Relaxed structures from a DFT study of interstitial H in amorphous InGaZnO4 (cooled at 270 K/ps)

They can include metastable forms and reference structures, such as a clean host or a free molecule. Learned potentials proposed many of the starting structures, and made any amorphous part.

A periodic cell (Ga24HIn24O96Zn24, charge -1), relaxed in r2SCAN:
169
Lattice="12.9061 0 0 0 12.9061 0 0 0 12.9061" pbc="T T T"
O 2.153 12.307 0.012
Zn 2.822 3.037 0.162
O 2.547 7.224 0.219
Zn 6.278 7.363 0.342
Zn 5.572 3.224 0.368
H 9.541 7.069 0.387
O 4.285 1.645 0.579
O 10.131 4.228 0.74
Ga 10.65 10.394 0.75
O 6.286 12.172 0.661
O 11.276 12.099 0.862
O 7.373 2.912 1.126
O 12.174 6.078 1.071
In 1.269 5.946 1.181
Zn 10.461 2.342 1.27
O 8.887 10.449 1.31
In 8.112 4.904 1.444
O 11.619 9.064 1.469
O 1.567 10.05 1.635
Zn 0.816 2.225 1.672
In 3.233 8.535 1.684
O 1.837 4.014 1.814
O 5.023 7.436 1.782
O 9.515 0.88 2.169
O 4.024 12.232 2.167
Zn 11.041 5.253 2.342
Ga 4.201 1.279 2.428
Zn 7.702 1.396 2.356
O 12.02 1.773 2.377
O 8.121 7.496 2.398
In 1.924 12.043 2.414
Ga 11.161 0.033 2.592
Ga 8.225 9.297 2.552
Zn 5.966 11.86 2.596
O 2.228 1.252 2.672
O 1.54 7.454 2.862
In 0.123 9.032 2.957
O 6.549 10.052 2.975
O 4.342 3.076 3.058
O 12.721 11.811 3.059
O 5.956 0.833 3.236
O 9.257 4.969 3.24
O 6.592 5.237 3.219
Ga 5.118 6.42 3.282
Ga 2.843 4.113 3.422
O 12.223 4.823 3.824
O 3.72 8.921 3.769
Zn 5.994 3.505 3.933
O 3.543 5.774 3.944
O 11.662 7.655 3.919
O 7.757 2.504 4.036
Ga 7.799 6.585 3.962
O 9.401 9.776 3.977
Ga 5.489 9.175 4.202
O 6.127 7.467 4.513
O 2.104 12.186 4.543
Ga 9.077 3.65 4.594
O 10.598 12.442 4.58
Zn 2.013 1.395 4.721
O 1.786 3.33 4.66
Ga 10.275 8.397 4.847
O 7.564 12.23 4.843
In 12.575 3.104 4.925
Ga 12.368 6.269 4.902
In 2.453 7.661 4.915
O 0.83 9.291 5.035
Ga 9.165 11.316 5.031
In 12.845 12.155 5.086
Ga 6.865 1.149 5.184
O 10.54 2.733 5.151
O 9.05 7.092 5.17
O 0.172 1.206 5.667
O 5.802 2.782 5.749
O 5.306 10.273 5.683
O 1.066 6.343 5.834
Zn 10.093 1.046 5.891
In 3.636 12.041 5.882
O 8.372 4.622 6.005
O 5.481 0.108 6.163
O 11.318 6.188 6.42
O 11.04 9.182 6.354
Ga 6.675 11.401 6.402
O 2.775 1.112 6.582
O 8.158 1.43 6.566
Ga 12.878 9.626 6.632
O 8.412 10.548 6.588
Ga 9.515 5.897 6.694
Zn 4.498 1.895 6.778
O 0.232 3.632 6.963
Zn 6.706 3.996 6.99
O 3.246 7.866 7.006
O 12.776 11.424 6.996
Ga 1.255 5.126 7.235
O 5.846 5.689 7.174
O 2.878 10.826 7.275
O 10.119 12.773 7.472
O 2.978 4.746 7.66
O 8.883 7.293 7.749
In 4.5 9.524 7.668
In 1.152 1.736 7.826
Zn 7.066 6.881 7.927
In 9.586 9.335 7.923
Zn 11.982 7.168 7.958
O 5.89 11.038 8.094
Ga 8.648 0.712 8.188
O 0.367 8.791 8.244
In 4.232 6.37 8.266
O 10.029 4.804 8.401
Zn 11.812 3.848 8.499
O 12.108 1.777 8.596
O 4.469 2.313 8.636
In 11.854 12.542 8.638
O 0.108 5.641 8.672
O 5.626 8.052 8.673
Zn 2.149 8.341 8.758
O 7.078 3.572 8.907
Zn 2.285 11.33 9.03
O 7.216 0.197 9.233
Ga 8.872 3.65 9.242
Ga 3.423 3.703 9.16
O 10.892 8.074 9.246
O 10.9 10.745 9.285
O 1.192 12.837 9.287
O 9.394 1.919 9.361
O 1.824 2.927 9.549
O 8.38 9.601 9.621
O 3.263 9.749 9.6
Zn 9.661 6.598 9.736
O 2.504 6.8 9.841
Ga 6.042 11.728 9.771
In 5.97 1.754 9.866
O 4.569 4.949 10
O 7.676 6.491 9.96
In 12.273 9.423 10.306
Zn 11.019 1.824 10.442
In 6.854 8.383 10.487
In 0.435 6.274 10.633
Ga 9.578 10.542 10.617
O 4.919 0.008 10.719
O 11.8 3.578 10.752
In 6.645 4.9 10.841
O 11.716 0.059 10.883
O 5.975 10.357 10.971
Zn 0.784 3.328 11.146
O 8.876 4.154 11.059
O 11.055 6.109 11.132
Zn 4.216 9.223 11.193
O 0.816 10.742 11.198
In 0.818 0.111 11.428
O 6.459 2.838 11.506
O 5.09 7.498 11.514
O 8.773 11.847 11.572
In 3.522 6.048 11.667
O 0.044 8.009 11.65
Ga 10.557 4.488 11.828
O 1.449 5.011 11.915
O 10.67 9.709 11.882
Zn 8.235 2.523 12.222
O 9.989 1.845 12.298
Zn 10.238 12.867 12.338
O 1.168 2.005 12.543
O 7.477 8.666 12.493
Ga 1.823 10.437 12.692
In 7.363 10.706 12.7
O 4.122 4.37 12.782
In 11.171 7.549 12.836
O 3.614 9.988 12.85
In 4.367 12.489 12.789
O 6.87 5.532 12.868

A periodic cell (Ga24HIn24O96Zn24, charge -1), relaxed in HSE06:
169
Lattice="12.9061 0 0 0 12.9061 0 0 0 12.9061" pbc="T T T"
Zn 2.83 3.043 0.161
O 2.55 7.177 0.232
Zn 5.581 3.247 0.345
Zn 6.264 7.346 0.329
H 9.561 7.087 0.394
O 4.301 1.669 0.593
O 6.257 12.135 0.64
O 10.127 4.23 0.721
Ga 10.634 10.37 0.755
O 11.246 12.073 0.867
O 7.378 2.918 1.118
O 12.187 6.076 1.087
Zn 10.455 2.335 1.237
In 1.27 5.917 1.169
O 8.871 10.42 1.305
In 8.114 4.896 1.442
O 11.636 9.063 1.47
Zn 0.829 2.204 1.658
In 3.224 8.507 1.678
O 1.563 10.077 1.662
O 1.85 4.008 1.811
O 5.017 7.423 1.782
O 9.516 0.885 2.173
O 4.014 12.249 2.159
O 12.016 1.772 2.308
Zn 11.044 5.239 2.345
Ga 4.205 1.283 2.436
Zn 7.708 1.413 2.365
O 8.117 7.499 2.403
In 1.936 12.037 2.458
Ga 11.167 0.05 2.566
Ga 8.208 9.296 2.565
Zn 5.944 11.851 2.575
O 2.233 1.242 2.678
O 1.547 7.446 2.852
In 0.134 8.998 2.95
O 6.538 10.05 2.993
O 4.333 3.065 3.088
O 12.728 11.882 3.068
O 5.962 0.825 3.23
O 9.251 4.946 3.223
O 6.589 5.237 3.226
Ga 5.115 6.42 3.284
Ga 2.839 4.112 3.428
O 3.721 8.89 3.766
Zn 5.99 3.505 3.948
O 12.204 4.826 3.854
O 3.544 5.769 3.94
O 11.663 7.664 3.931
O 7.754 2.502 4.048
Ga 7.79 6.589 3.956
O 9.381 9.768 3.991
Ga 5.48 9.168 4.213
O 6.126 7.464 4.507
O 1.763 3.338 4.65
Ga 9.078 3.647 4.592
O 2.098 12.193 4.568
O 10.583 12.432 4.591
Zn 1.995 1.408 4.728
Ga 12.366 6.28 4.91
In 2.449 7.661 4.916
Ga 10.268 8.394 4.85
O 7.556 12.222 4.867
In 12.568 3.132 4.973
O 0.825 9.27 5.029
Ga 9.157 11.309 5.043
O 10.542 2.728 5.14
In 12.816 12.191 5.087
Ga 6.86 1.142 5.188
O 9.057 7.073 5.154
O 0.166 1.226 5.668
O 5.309 10.25 5.7
O 5.808 2.773 5.762
O 1.069 6.344 5.832
Zn 10.079 1.04 5.885
In 3.615 12.063 5.907
O 8.396 4.613 6.013
O 5.459 0.1 6.149
O 11.321 6.202 6.426
O 11.034 9.178 6.356
Ga 6.667 11.39 6.402
O 2.765 1.128 6.596
O 8.155 1.408 6.566
Ga 12.872 9.632 6.62
O 8.414 10.549 6.603
Ga 9.523 5.901 6.694
Zn 4.504 1.886 6.794
O 0.24 3.644 6.987
Zn 6.711 4.009 6.985
O 3.255 7.871 7.01
O 12.763 11.428 6.975
Ga 1.257 5.143 7.246
O 5.852 5.701 7.176
O 2.892 10.828 7.278
O 10.126 12.784 7.491
O 2.978 4.768 7.667
O 8.883 7.299 7.732
In 4.503 9.532 7.675
In 1.157 1.742 7.844
Zn 7.065 6.899 7.932
In 9.586 9.332 7.925
Zn 11.985 7.184 7.964
O 5.88 11.058 8.095
Ga 8.655 0.718 8.191
O 0.366 8.808 8.237
In 4.242 6.378 8.255
O 10.034 4.816 8.407
Zn 11.82 3.858 8.524
O 12.127 1.764 8.597
O 4.485 2.328 8.645
In 11.857 12.539 8.64
O 0.116 5.663 8.679
O 5.621 8.063 8.672
Zn 2.15 8.338 8.748
O 7.087 3.582 8.903
Zn 2.29 11.325 9.027
O 7.224 0.21 9.24
Ga 3.433 3.718 9.152
Ga 8.875 3.663 9.236
O 10.887 8.087 9.247
O 9.403 1.939 9.34
O 10.909 10.746 9.3
O 1.194 12.826 9.292
O 1.842 2.932 9.538
O 8.387 9.584 9.62
O 3.26 9.745 9.598
Zn 9.665 6.605 9.738
O 2.501 6.803 9.847
Ga 6.049 11.74 9.771
In 5.984 1.765 9.858
O 4.577 4.965 9.984
O 7.672 6.5 9.96
In 12.266 9.425 10.322
Zn 11.012 1.821 10.442
In 6.848 8.386 10.484
In 0.449 6.28 10.634
Ga 9.581 10.517 10.618
O 4.941 0.03 10.719
O 11.798 3.575 10.747
In 6.646 4.911 10.828
O 11.733 0.067 10.883
O 8.88 4.163 11.049
O 5.974 10.361 10.957
Zn 0.787 3.316 11.138
O 11.063 6.111 11.136
Zn 4.213 9.221 11.194
O 0.793 10.734 11.237
In 0.829 0.092 11.418
O 6.462 2.856 11.484
O 5.09 7.487 11.499
O 0.037 8.001 11.64
O 8.774 11.814 11.574
In 3.52 6.052 11.654
Ga 10.557 4.495 11.817
O 1.436 5.004 11.902
O 10.667 9.694 11.887
Zn 8.235 2.546 12.214
O 9.972 1.826 12.28
Zn 10.243 12.851 12.324
O 1.19 1.988 12.521
O 7.45 8.666 12.48
O 4.122 4.373 12.742
Ga 1.829 10.443 12.713
In 7.359 10.694 12.69
In 11.192 7.537 12.846
In 4.375 12.553 12.776
O 6.881 5.516 12.863
O 3.575 9.898 12.868
O 2.21 12.303 12.862

A periodic cell (Ga24HIn24O96Zn24, charge +1), relaxed in r2SCAN:
169
Lattice="12.9061 0 0 0 12.9061 0 0 0 12.9061" pbc="T T T"
Zn 2.796 3.059 0.142
O 2.546 7.211 0.206
Zn 5.541 3.041 0.303
Zn 6.168 7.263 0.264
O 4.223 1.584 0.56
Ga 10.705 10.429 0.74
O 6.281 12.099 0.666
O 10.051 4.193 0.831
O 11.353 12.118 0.857
O 12.117 6.081 0.992
O 7.333 2.685 1.067
In 1.241 5.965 1.19
Zn 10.464 2.285 1.286
O 8.951 10.507 1.329
In 7.988 4.604 1.48
H 8.184 7.681 1.455
O 11.603 9.026 1.454
Zn 0.803 2.212 1.646
O 1.566 10.052 1.612
In 3.226 8.539 1.673
O 1.809 4.032 1.789
O 5.034 7.454 1.76
O 9.533 0.823 2.197
O 4.001 12.214 2.166
Zn 10.998 5.245 2.307
Ga 4.174 1.257 2.419
Zn 7.706 1.263 2.396
O 12.031 1.765 2.445
O 8.393 7.721 2.414
In 1.907 12.038 2.419
Ga 11.18 0.005 2.631
Zn 5.912 11.856 2.593
O 2.2 1.243 2.663
Ga 8.319 9.589 2.743
O 1.522 7.488 2.835
O 4.326 3.054 3.033
In 0.127 9.107 2.981
O 6.582 10.097 3.035
O 6.583 5.223 3.137
O 12.706 11.695 3.097
O 9.174 5.043 3.245
Ga 5.12 6.423 3.249
O 5.94 0.807 3.262
Ga 2.845 4.123 3.38
O 12.211 4.856 3.745
O 3.771 8.884 3.76
Zn 5.963 3.476 3.919
O 3.552 5.779 3.907
Ga 7.877 6.487 3.931
O 11.68 7.709 3.915
O 7.756 2.522 4.001
O 9.519 9.915 4.095
Ga 5.527 9.155 4.227
O 6.241 7.452 4.391
O 2.11 12.203 4.544
O 1.785 3.354 4.624
Ga 9.046 3.672 4.609
O 10.665 12.528 4.632
Zn 2.012 1.418 4.715
In 12.579 3.1 4.808
Ga 12.366 6.281 4.856
In 2.459 7.68 4.906
Ga 10.324 8.439 4.89
O 7.636 12.274 4.93
O 0.862 9.311 5.048
O 9.049 7.175 5.132
In 12.876 12.169 5.117
Ga 6.891 1.168 5.228
O 10.546 2.839 5.17
Ga 9.268 11.433 5.217
O 0.158 1.232 5.659
O 5.811 2.787 5.744
O 5.365 10.254 5.698
O 1.07 6.342 5.775
Zn 10.163 1.15 5.925
O 8.313 4.727 5.934
In 3.651 12.079 5.881
O 5.502 0.115 6.197
O 11.306 6.187 6.374
O 11.084 9.174 6.41
Ga 6.7 11.411 6.435
O 2.766 1.138 6.57
O 8.198 1.52 6.59
Ga 0.01 9.651 6.644
Ga 9.503 5.934 6.682
O 8.453 10.585 6.679
Zn 4.482 1.935 6.766
O 0.227 3.638 6.871
Zn 6.701 4.017 6.985
O 3.273 7.872 6.977
O 12.795 11.442 7.034
Ga 1.29 5.098 7.133
O 5.837 5.71 7.127
O 2.908 10.829 7.25
O 10.149 12.804 7.445
O 2.986 4.731 7.66
O 8.868 7.31 7.748
In 4.539 9.531 7.655
In 1.143 1.782 7.817
Zn 7.045 6.898 7.911
Zn 11.978 7.15 7.92
In 9.603 9.326 7.952
O 5.933 11.019 8.119
Ga 8.676 0.737 8.195
O 0.4 8.777 8.238
Zn 11.764 3.875 8.319
In 4.252 6.359 8.259
O 10.01 4.809 8.363
O 12.107 1.876 8.636
O 4.415 2.28 8.639
O 0.141 5.631 8.589
O 5.623 8.059 8.69
Zn 2.216 8.405 8.685
In 11.852 12.592 8.666
O 7.075 3.533 8.874
Zn 2.323 11.394 8.985
O 7.266 0.168 9.245
Ga 8.872 3.641 9.217
Ga 3.406 3.693 9.179
O 10.924 8.022 9.248
O 10.912 10.749 9.301
O 1.19 12.867 9.277
O 9.431 1.921 9.383
O 1.774 2.978 9.56
O 3.273 9.806 9.592
O 8.447 9.486 9.701
In 5.952 1.7 9.803
Zn 9.55 6.722 9.794
O 2.672 6.868 9.79
Ga 6.098 11.685 9.799
O 7.585 6.443 9.922
O 4.574 4.91 10.024
In 12.343 9.41 10.191
In 0.769 6.223 10.445
Zn 11.068 1.984 10.482
In 6.865 8.335 10.525
Ga 9.629 10.481 10.652
O 4.943 12.853 10.709
In 6.66 4.817 10.844
O 11.729 0.149 10.855
O 11.73 3.834 10.864
O 6.045 10.301 11.005
O 8.817 4.077 11.05
Zn 0.695 3.352 11.156
Zn 4.207 9.236 11.165
O 0.772 10.727 11.217
In 0.825 0.128 11.417
O 0.109 7.873 11.414
O 6.45 2.748 11.466
O 5.079 7.509 11.514
O 10.276 6.394 11.603
O 8.836 11.767 11.631
In 3.597 6.001 11.717
Ga 10.397 4.604 11.919
O 1.541 4.992 11.89
O 10.744 9.637 11.909
Zn 8.232 2.381 12.132
O 10.024 1.837 12.314
Zn 10.298 12.863 12.302
O 1.131 2.03 12.533
O 7.53 8.554 12.612
In 11.412 7.661 12.75
Ga 1.832 10.462 12.675
In 7.39 10.632 12.739
O 4.179 4.334 12.836
O 3.622 10.005 12.831
In 4.369 12.434 12.773
O 6.947 5.499 12.876
O 2.147 12.319 12.9

A periodic cell (Ga24HIn24O96Zn24, charge +1), relaxed in HSE06:
169
Lattice="12.9061 0 0 0 12.9061 0 0 0 12.9061" pbc="T T T"
Zn 2.803 3.06 0.144
O 2.546 7.174 0.211
Zn 5.548 3.06 0.288
Zn 6.164 7.255 0.256
O 4.237 1.601 0.574
O 6.248 12.062 0.648
Ga 10.687 10.396 0.743
O 10.052 4.193 0.816
O 11.326 12.081 0.856
O 12.136 6.083 1.003
O 7.339 2.699 1.062
In 1.249 5.945 1.186
Zn 10.455 2.272 1.256
O 8.934 10.472 1.323
H 8.187 7.679 1.447
O 11.617 9.012 1.449
In 7.994 4.608 1.47
Zn 0.809 2.194 1.635
O 1.558 10.077 1.638
In 3.222 8.517 1.663
O 1.815 4.028 1.788
O 5.022 7.434 1.752
O 9.528 0.813 2.19
O 3.983 12.225 2.162
Zn 11.009 5.224 2.304
Ga 4.173 1.256 2.426
Zn 7.709 1.28 2.399
O 12.021 1.751 2.369
O 8.377 7.716 2.404
In 1.913 12.029 2.47
Ga 11.185 0.014 2.599
Zn 5.887 11.845 2.578
O 2.198 1.231 2.667
Ga 8.295 9.579 2.743
O 1.532 7.479 2.822
In 0.139 9.071 2.971
O 6.567 10.09 3.046
O 4.31 3.038 3.066
O 6.582 5.215 3.132
O 12.706 11.758 3.107
O 9.162 5.028 3.23
Ga 5.119 6.415 3.242
O 5.942 0.8 3.25
Ga 2.838 4.119 3.387
O 12.188 4.861 3.78
O 3.775 8.853 3.756
Zn 5.959 3.469 3.925
O 3.555 5.77 3.901
Ga 7.877 6.48 3.916
O 11.681 7.719 3.925
O 7.753 2.515 4.012
O 9.486 9.898 4.101
Ga 5.523 9.138 4.236
O 6.246 7.439 4.374
O 1.758 3.364 4.617
Ga 9.044 3.669 4.607
O 2.092 12.216 4.575
O 10.639 12.516 4.642
Zn 1.985 1.433 4.719
In 12.569 3.142 4.879
Ga 12.366 6.297 4.866
In 2.461 7.68 4.908
Ga 10.315 8.434 4.892
O 7.616 12.261 4.94
O 0.858 9.287 5.04
O 9.059 7.151 5.112
In 12.834 12.209 5.119
Ga 6.882 1.158 5.228
O 10.54 2.824 5.151
Ga 9.248 11.42 5.21
O 0.147 1.256 5.663
O 5.389 10.208 5.72
O 5.819 2.781 5.753
O 1.077 6.342 5.771
Zn 10.139 1.138 5.918
O 8.337 4.715 5.947
In 3.613 12.117 5.917
O 5.473 0.104 6.173
O 11.312 6.207 6.381
O 11.075 9.178 6.405
Ga 6.69 11.4 6.429
O 2.753 1.164 6.584
O 8.19 1.484 6.589
Ga 0.001 9.658 6.629
Ga 9.514 5.935 6.686
O 8.457 10.595 6.692
Zn 4.488 1.932 6.777
O 0.236 3.656 6.909
Zn 6.702 4.032 6.983
O 3.285 7.881 6.975
O 12.782 11.446 7.012
Ga 1.295 5.12 7.15
O 5.842 5.723 7.143
O 2.923 10.831 7.257
O 10.16 12.822 7.476
O 2.99 4.76 7.671
O 8.872 7.32 7.727
In 4.55 9.541 7.658
In 1.147 1.792 7.838
Zn 7.049 6.92 7.917
Zn 11.98 7.163 7.933
In 9.604 9.328 7.95
O 5.92 11.049 8.118
Ga 8.68 0.74 8.203
O 0.4 8.801 8.232
In 4.261 6.376 8.26
Zn 11.783 3.886 8.38
O 10.022 4.819 8.369
O 12.128 1.867 8.647
O 4.44 2.302 8.644
O 0.16 5.659 8.607
O 5.623 8.075 8.691
Zn 2.221 8.416 8.661
In 11.857 12.592 8.671
O 7.087 3.55 8.874
Zn 2.331 11.391 8.99
Ga 3.422 3.709 9.171
Ga 8.879 3.659 9.212
O 10.92 8.042 9.247
O 7.271 0.184 9.26
O 10.921 10.749 9.316
O 1.19 12.858 9.278
O 9.434 1.943 9.366
O 1.799 2.981 9.548
O 3.276 9.807 9.589
O 8.456 9.464 9.699
In 5.965 1.713 9.802
Zn 9.551 6.748 9.811
O 2.693 6.888 9.786
Ga 6.098 11.701 9.799
O 7.588 6.461 9.929
O 4.582 4.922 10.023
In 12.345 9.416 10.194
In 0.812 6.25 10.445
Zn 11.053 1.968 10.486
In 6.855 8.344 10.524
Ga 9.636 10.448 10.654
O 4.957 12.877 10.711
In 6.671 4.83 10.831
O 11.747 0.147 10.857
O 11.728 3.817 10.855
O 8.822 4.088 11.044
O 6.043 10.309 10.99
Zn 0.705 3.35 11.144
Zn 4.2 9.23 11.169
O 0.757 10.719 11.245
In 0.837 0.117 11.405
O 6.45 2.77 11.45
O 0.106 7.874 11.397
O 5.081 7.501 11.505
O 10.301 6.392 11.609
O 8.842 11.73 11.632
In 3.608 5.997 11.717
Ga 10.403 4.603 11.908
O 1.546 4.991 11.863
O 10.741 9.608 11.915
Zn 8.229 2.4 12.126
O 10.004 1.813 12.297
Zn 10.303 12.842 12.292
O 1.149 2.019 12.511
O 7.508 8.56 12.598
In 11.44 7.649 12.749
Ga 1.834 10.47 12.694
In 7.383 10.626 12.727
O 4.177 4.34 12.826
O 2.198 12.316 12.839
In 4.372 12.486 12.762
O 6.953 5.49 12.87
O 3.584 9.927 12.85

A periodic cell (Ga24HIn24O96Zn24, charge +1), relaxed in r2SCAN:
169
Lattice="12.9061 0 0 0 12.9061 0 0 0 12.9061" pbc="T T T"
Zn 2.816 3.162 0.158
O 2.484 7.256 0.176
Zn 5.557 3.022 0.344
Zn 6.445 7.418 0.4
O 4.199 1.619 0.558
O 6.294 12.168 0.639
Ga 10.651 10.451 0.752
O 10.046 4.202 0.887
O 11.338 12.126 0.866
O 12.079 6.061 0.962
O 7.357 2.765 1.093
In 1.222 5.983 1.199
Zn 10.464 2.309 1.338
O 8.906 10.496 1.324
In 7.975 4.712 1.536
O 11.577 9.07 1.496
Zn 0.814 2.198 1.64
In 3.249 8.541 1.644
O 1.566 10.054 1.611
O 5.025 7.392 1.691
O 1.808 4.049 1.79
O 4.009 12.215 2.142
O 9.526 0.835 2.188
O 8.216 7.535 2.311
Ga 4.168 1.261 2.418
Zn 7.701 1.303 2.398
Zn 10.972 5.278 2.358
In 1.922 12.025 2.43
O 12.043 1.76 2.471
Ga 11.173 0.002 2.637
Ga 8.252 9.337 2.566
Zn 5.95 11.856 2.575
O 2.196 1.234 2.67
O 1.504 7.484 2.822
O 6.56 10.053 2.948
In 0.131 9.12 2.995
O 4.308 3.054 3.058
O 12.713 11.69 3.105
O 5.926 0.823 3.229
O 6.556 5.215 3.173
Ga 5.11 6.432 3.233
O 9.177 5.011 3.303
Ga 2.834 4.13 3.393
O 3.754 8.887 3.725
O 12.217 4.855 3.757
Zn 5.947 3.487 3.945
O 3.534 5.794 3.902
Ga 7.853 6.583 3.861
O 11.677 7.689 3.909
O 7.741 2.512 4.029
O 9.427 9.813 3.981
Ga 5.514 9.176 4.188
O 6.18 7.464 4.419
O 1.764 3.347 4.621
Ga 9.042 3.653 4.644
O 2.108 12.201 4.552
O 10.624 12.467 4.596
Zn 2.006 1.414 4.724
In 12.556 3.073 4.796
Ga 10.29 8.425 4.841
O 7.568 12.253 4.824
Ga 12.367 6.277 4.873
In 2.468 7.671 4.892
Ga 9.175 11.357 5.021
O 9.049 7.125 5.127
O 0.862 9.301 5.052
In 12.87 12.153 5.125
Ga 6.877 1.163 5.215
O 10.535 2.762 5.154
O 0.15 1.213 5.679
O 5.34 10.275 5.666
O 5.812 2.789 5.768
O 1.076 6.348 5.779
Zn 10.133 1.067 5.913
In 3.654 12.08 5.875
O 8.378 4.621 6.067
O 5.496 0.125 6.184
O 11.316 6.158 6.399
O 11.063 9.155 6.372
Ga 6.696 11.422 6.394
O 2.763 1.146 6.582
O 8.193 1.415 6.583
Ga 9.495 5.96 6.637
Ga 12.893 9.63 6.64
O 8.451 10.609 6.593
Zn 4.481 1.935 6.784
O 0.223 3.643 6.86
Zn 6.688 4.02 7.011
O 3.268 7.884 6.978
O 12.787 11.419 7.037
Ga 1.299 5.095 7.125
O 5.819 5.709 7.134
O 2.903 10.841 7.252
O 10.188 12.823 7.515
In 4.537 9.547 7.636
O 2.987 4.747 7.683
O 8.848 7.345 7.699
In 1.142 1.804 7.82
Zn 7.03 6.919 7.862
Zn 11.989 7.129 7.944
In 9.602 9.373 7.908
O 5.936 11.04 8.088
Ga 8.691 0.73 8.223
O 0.381 8.755 8.238
Zn 11.774 3.914 8.311
In 4.247 6.379 8.274
O 10.027 4.88 8.459
O 0.174 5.625 8.604
O 12.128 1.934 8.69
O 4.433 2.316 8.653
O 5.626 8.078 8.671
Zn 2.213 8.43 8.681
In 11.881 12.587 8.693
O 7.076 3.556 8.904
Zn 2.327 11.4 8.991
Ga 3.417 3.715 9.205
Ga 8.871 3.664 9.23
O 7.268 0.195 9.274
O 10.89 7.98 9.263
O 10.948 10.722 9.31
O 1.183 12.869 9.28
O 9.441 1.953 9.386
O 1.785 2.99 9.573
Zn 9.523 6.66 9.607
O 8.436 9.565 9.629
O 3.286 9.819 9.592
In 5.965 1.738 9.829
O 2.707 6.922 9.821
Ga 6.067 11.725 9.766
O 7.595 6.462 9.903
O 4.576 4.941 10.058
In 12.336 9.36 10.205
Zn 11.091 2.026 10.47
In 0.859 6.17 10.463
In 6.864 8.384 10.472
Ga 9.638 10.469 10.644
O 4.92 12.898 10.693
O 11.749 0.181 10.867
O 11.759 3.941 10.92
In 6.654 4.86 10.872
O 6.023 10.356 10.976
O 8.836 4.099 11.063
Zn 0.712 3.346 11.173
Zn 4.233 9.244 11.168
O 0.767 10.674 11.22
In 0.84 0.141 11.423
O 12.873 7.735 11.388
O 6.464 2.788 11.496
O 5.162 7.557 11.583
O 8.899 11.799 11.612
In 3.69 6.071 11.796
O 9.975 6.429 11.818
O 1.636 4.951 11.92
O 10.739 9.619 11.924
Ga 10.392 4.52 11.994
H 9.042 6.499 12.132
Zn 8.244 2.425 12.178
Zn 10.326 0.01 12.305
O 10.063 1.908 12.318
O 7.644 8.667 12.44
O 1.146 2.038 12.544
Ga 1.841 10.458 12.675
In 7.402 10.714 12.689
O 7.204 5.663 12.806
In 11.385 7.704 12.832
O 3.63 10.006 12.834
In 4.368 12.465 12.764
O 4.272 4.398 12.903
O 2.154 12.316 12.877
